Relaxed point defects in Ni2N (P4/mmm)

Each is one defect in a periodic cell, named by the atoms that it adds and removes. Nearby atoms may have rearranged, and its site needn't be the most stable one. Unless it was free, the lattice is the bulk crystal's, which may come from another functional.

One interstitial H atom (HN16Ni32, net moment 2.2 μB), relaxed in r2SCAN with the lattice free:
49
Lattice="-5.556 -5.556 0 -5.556 5.556 0 16.6679 0 -7.2833" pbc="T T T"
Ni 6.948 -4.196 -5.459
N 5.56 -2.808 -5.469
N 8.336 -2.808 -5.469
Ni 4.17 -1.418 -5.467
Ni 6.948 -1.419 -5.479
Ni 9.726 -1.418 -5.467
N 2.78 -0.028 -5.469
N 5.548 -0.04 -5.483
N 8.348 -0.04 -5.483
N 11.116 -0.028 -5.469
Ni 4.17 1.36 -5.479
Ni 6.948 1.36 -5.46
Ni 9.727 1.36 -5.479
N 5.548 2.76 -5.483
N 8.348 2.76 -5.483
Ni 6.948 4.139 -5.479
Ni 2.776 -2.812 -3.651
Ni 0.002 -0.03 -3.651
Ni 2.782 -0.03 -3.651
Ni 5.564 -0.024 -3.651
H 6.948 1.36 -3.651
Ni 0.002 2.75 -3.651
Ni 2.782 2.75 -3.651
Ni 5.564 2.744 -3.651
Ni 2.776 5.532 -3.651
Ni -1.386 -4.196 -1.823
N -2.776 -2.808 -1.833
N -0.008 -2.796 -1.819
Ni -4.164 -1.419 -1.823
Ni -1.386 -1.418 -1.835
Ni 1.392 -1.417 -1.823
N -5.564 -0.04 -1.819
N -2.764 -0.04 -1.819
N 0.005 -0.028 -1.833
N 2.78 -0.028 -1.833
Ni -4.164 1.36 -1.842
Ni -1.385 1.36 -1.823
Ni 1.392 1.36 -1.843
N 0.005 2.748 -1.833
N -2.764 2.76 -1.819
Ni -1.386 4.138 -1.835
Ni -5.548 -2.811 -0.015
Ni -2.779 -2.811 -0.015
Ni -8.335 -0.025 -0.015
Ni -5.548 -0.025 -0.004
Ni -2.779 -0.025 -0.004
Ni 0.008 -0.025 -0.015
Ni -5.548 2.744 -0.004
Ni -2.779 2.744 -0.004

One interstitial O atom (N24Ni48O), relaxed in r2SCAN with the lattice free:
73
Lattice="5.5579 0 7.2895 5.5579 0 -7.2895 -5.5579 8.3446 0" pbc="T T T"
Ni 4.177 1.39 -5.453
N 2.776 2.78 -5.479
N 2.768 5.567 -5.472
Ni 1.388 6.965 -5.461
N -0.017 8.332 -5.448
Ni 2.812 2.83 -3.669
Ni 5.522 2.83 -3.627
Ni -0.003 5.562 -3.648
Ni 2.779 5.562 -3.648
Ni -0.036 8.294 -3.627
Ni 2.812 8.294 -3.627
Ni 1.388 1.39 -2.123
Ni 6.946 1.39 -1.899
Ni 4.156 1.39 -1.844
N -0.017 2.792 -1.848
N 2.793 2.792 -1.848
N 5.557 2.78 -1.817
Ni -1.395 4.183 -1.821
Ni 1.388 4.159 -1.835
Ni 4.17 4.183 -1.821
Ni 6.946 4.175 -1.802
N 0.007 5.557 -1.824
N 2.768 5.557 -1.824
N 5.565 5.567 -1.824
Ni -1.388 6.941 -1.821
Ni 1.388 6.949 -1.802
Ni 4.163 6.941 -1.821
N -2.765 8.332 -1.848
N 0 8.344 -1.817
N 2.776 8.344 -1.817
Ni 5.557 0.018 -0.003
Ni 8.334 0.018 -0.003
O 1.388 1.39 -0.003
Ni -0.062 2.823 -0.003
Ni 2.838 2.823 -0.003
Ni 5.557 2.762 -0.003
Ni 8.334 2.762 -0.003
Ni -2.791 5.569 -0.003
Ni 0.009 5.555 -0.003
Ni 2.767 5.555 -0.003
Ni 5.567 5.569 -0.003
Ni -2.72 8.301 -0.003
Ni 5.496 8.301 -0.003
Ni 4.156 1.39 1.837
N -0.017 2.792 1.842
N 2.793 2.792 1.842
N 5.557 2.78 1.811
Ni -1.395 4.183 1.814
Ni 1.388 4.159 1.828
Ni 4.17 4.183 1.814
Ni 6.946 4.175 1.796
N 0.007 5.557 1.817
N 2.768 5.557 1.817
N 5.565 5.567 1.817
Ni -1.388 6.941 1.814
Ni 1.388 6.949 1.796
Ni 4.163 6.941 1.814
N -2.765 8.332 1.842
N 0 8.344 1.811
N 2.776 8.344 1.811
Ni 6.946 1.39 1.893
Ni 1.388 1.39 2.117
Ni 5.522 2.83 3.62
Ni -0.003 5.562 3.641
Ni 2.779 5.562 3.641
Ni -0.036 8.294 3.62
Ni 2.812 8.294 3.62
Ni 2.812 2.83 3.662
Ni 4.177 1.39 5.446
N -0.017 8.332 5.441
N 2.776 2.78 5.472
N 2.768 5.567 5.465
Ni 1.388 6.965 5.454

One interstitial B atom (BN24Ni48), relaxed in r2SCAN with the lattice free:
73
Lattice="5.5618 0 7.3051 5.5618 0 -7.3051 -5.5618 8.3401 0" pbc="T T T"
Ni 4.171 1.389 -5.469
N 2.78 2.777 -5.494
N 2.775 5.554 -5.483
Ni 1.389 6.952 -5.469
N -0.029 8.306 -5.442
Ni 2.794 2.804 -3.684
Ni 0.004 5.559 -3.656
Ni 2.773 5.559 -3.656
Ni 5.545 2.804 -3.628
Ni -0.016 8.314 -3.628
Ni 2.794 8.314 -3.628
Ni 1.389 1.389 -1.949
N -0.029 2.812 -1.87
N 2.806 2.812 -1.87
N -2.756 8.306 -1.87
N 5.56 0.001 -1.818
N 8.341 0.001 -1.818
Ni 4.169 1.389 -1.842
Ni 6.951 1.389 -1.816
N 5.56 2.777 -1.818
Ni -1.395 4.181 -1.815
Ni 1.389 4.166 -1.843
Ni 4.173 4.181 -1.815
Ni 6.951 4.169 -1.805
N 0.002 5.564 -1.828
N 2.775 5.564 -1.828
N 5.564 5.554 -1.828
Ni -1.389 6.937 -1.815
Ni 1.389 6.949 -1.805
Ni 4.166 6.937 -1.815
Ni 0.007 0.01 -0.003
Ni 2.771 0.01 -0.003
Ni 5.555 0.003 -0.003
Ni 8.346 0.003 -0.003
B 1.389 1.389 -0.003
Ni 0.007 2.768 -0.003
Ni 2.771 2.768 -0.003
Ni 5.555 2.775 -0.003
Ni 8.346 2.775 -0.003
Ni -2.795 5.562 -0.003
Ni 0.011 5.556 -0.003
Ni 2.767 5.556 -0.003
Ni 5.572 5.562 -0.003
N 5.56 0.001 1.811
N 8.341 0.001 1.811
Ni 4.169 1.389 1.836
Ni 6.951 1.389 1.81
N 5.56 2.777 1.811
Ni -1.395 4.181 1.808
Ni 1.389 4.166 1.836
Ni 4.173 4.181 1.808
Ni 6.951 4.169 1.799
N 0.002 5.564 1.822
N 2.775 5.564 1.822
N 5.564 5.554 1.822
Ni -1.389 6.937 1.808
Ni 1.389 6.949 1.799
Ni 4.166 6.937 1.808
Ni 1.389 1.389 1.942
N -0.029 2.812 1.863
N 2.806 2.812 1.863
N -2.756 8.306 1.863
Ni 5.545 2.804 3.621
Ni 0.004 5.559 3.649
Ni 2.773 5.559 3.649
Ni -0.016 8.314 3.621
Ni 2.794 8.314 3.621
Ni 2.794 2.804 3.677
N -0.029 8.306 5.436
Ni 4.171 1.389 5.463
N 2.78 2.777 5.488
N 2.775 5.554 5.477
Ni 1.389 6.952 5.462

One interstitial C atom (CN24Ni48), relaxed in r2SCAN with the lattice free:
73
Lattice="5.5608 0 7.3104 5.5607 0 -7.3104 -5.5608 8.3376 0" pbc="T T T"
Ni 4.159 1.392 -5.535
N 2.772 2.779 -5.484
Ni 1.381 4.176 -5.471
Ni 4.161 4.177 -5.458
N 2.77 5.554 -5.496
Ni 1.381 6.947 -5.53
N -0.036 8.304 -5.545
Ni 5.587 0.045 -3.67
Ni 8.296 0.045 -3.67
C 6.942 1.392 -3.67
Ni 5.587 2.74 -3.67
Ni 2.781 2.78 -3.67
Ni 0.012 5.568 -3.67
Ni 2.749 5.568 -3.67
N 2.772 0.006 -1.856
Ni 1.381 1.392 -1.88
N -0.01 2.779 -1.856
N 2.772 2.779 -1.856
Ni 1.381 4.176 -1.869
Ni 4.161 4.177 -1.882
Ni -1.399 6.945 -1.882
Ni 4.161 6.945 -1.882
Ni 4.159 1.392 -1.805
Ni 6.942 1.392 -1.776
N 5.524 2.818 -1.796
Ni 6.942 4.176 -1.81
N -0.009 5.554 -1.844
N 2.77 5.554 -1.844
N 5.552 5.568 -1.844
Ni 1.381 6.947 -1.81
N -0.036 8.304 -1.796
N 2.798 8.304 -1.796
Ni -0.005 2.804 -0.047
Ni 2.767 2.804 -0.047
Ni 5.555 2.804 0.017
Ni 8.328 2.804 0.017
Ni -2.769 5.561 -0.015
Ni -0.03 5.561 -0.015
Ni 2.792 5.561 -0.015
Ni 5.53 5.561 -0.015
Ni -2.794 8.318 -0.047
Ni -0.005 8.318 0.017
Ni 2.767 8.318 0.017
Ni 1.381 1.392 1.746
N 5.55 0.006 1.826
N 8.333 0.006 1.826
Ni 4.163 1.392 1.775
N -0.036 2.818 1.766
N 2.798 2.818 1.766
N 5.55 2.779 1.826
Ni 1.381 4.176 1.78
N -0.009 5.568 1.814
N 2.77 5.568 1.814
N 5.552 5.554 1.814
Ni 1.381 6.946 1.839
N -2.763 8.304 1.766
Ni 6.942 1.392 1.85
Ni 4.161 4.177 1.853
Ni -1.4 6.945 1.853
Ni 4.161 6.945 1.853
Ni 5.542 0.004 3.64
Ni 8.341 0.004 3.64
Ni 2.735 2.74 3.64
Ni 5.542 2.78 3.64
Ni 0.012 5.554 3.64
Ni 2.749 5.554 3.64
Ni 4.161 4.177 5.428
Ni 1.381 6.946 5.442
N 5.55 0.006 5.455
Ni 4.163 1.392 5.505
N 2.798 2.818 5.515
N 2.77 5.568 5.466
Ni -0.005 8.318 7.264

One interstitial Be atom (BeN24Ni48), relaxed in r2SCAN with the lattice free:
73
Lattice="5.5674 -0.0827 7.2743 5.5675 0.0822 -7.2745 5.5678 8.3646 -0.0951" pbc="T T T"
Ni 5.615 0.112 -7.2
Be 6.943 2.112 -6.384
N 8.305 2.837 -5.584
Ni 9.713 7.001 -5.623
Ni 9.73 4.258 -5.498
N 8.327 5.634 -5.534
N 11.078 8.388 -5.462
Ni 6.942 1.042 -4.588
Ni 5.558 2.85 -3.728
Ni 8.327 2.85 -3.728
Ni 8.338 5.647 -3.71
Ni 11.133 5.611 -3.714
Ni 10.823 8.17 -3.648
Ni 9.699 4.23 -1.99
Ni 6.943 1.366 -1.938
N 5.557 2.787 -1.917
N 8.329 2.787 -1.917
N 11.085 2.837 -1.929
Ni 6.943 4.191 -1.874
N 5.578 5.599 -1.892
N 8.307 5.598 -1.892
N 11.108 5.6 -1.896
Ni 6.943 7.006 -1.911
Ni 12.51 6.99 -1.883
N 11.097 8.354 -1.873
N 13.923 8.353 -1.874
N 2.746 0.045 -1.759
Ni 4.158 1.409 -1.842
Ni 9.727 1.409 -1.842
Ni 9.686 6.971 -1.766
Ni 2.983 2.939 -0.151
Ni 10.902 2.938 -0.151
Ni 5.559 2.767 -0.087
Ni 8.326 2.767 -0.087
Ni 5.572 5.543 -0.074
Ni 8.313 5.543 -0.074
Ni 11.136 5.563 -0.08
Ni 13.884 5.562 -0.08
Ni 5.569 0.009 0.029
Ni 8.316 0.009 0.029
Ni 2.702 0.028 0.074
N 5.542 2.754 1.732
N 8.343 2.754 1.732
N 11.146 2.756 1.69
Ni 6.943 4.142 1.714
Ni 12.51 4.206 1.74
N 5.543 5.526 1.744
N 8.342 5.526 1.744
N 11.126 5.551 1.74
Ni 9.74 6.919 1.652
Ni 4.149 1.357 1.806
Ni 6.942 1.374 1.789
Ni 9.735 1.358 1.806
Ni 9.723 4.176 1.776
Ni 6.943 6.934 1.759
Ni 12.51 6.954 1.774
N 8.375 8.306 1.812
N 5.554 -0.013 1.854
N 8.33 -0.013 1.854
Ni 5.557 2.739 3.551
Ni 8.328 2.739 3.551
Ni 8.32 5.529 3.56
Ni 11.115 5.565 3.564
Ni 8.63 8.087 3.626
Ni 5.598 -0.019 3.677
Ni 8.286 -0.019 3.677
N 8.367 2.755 5.345
Ni 9.754 4.147 5.284
Ni 6.942 4.117 5.35
N 8.345 5.517 5.379
N 5.571 -0.037 5.516
Ni 9.767 6.888 5.509
Ni 6.943 1.398 5.645
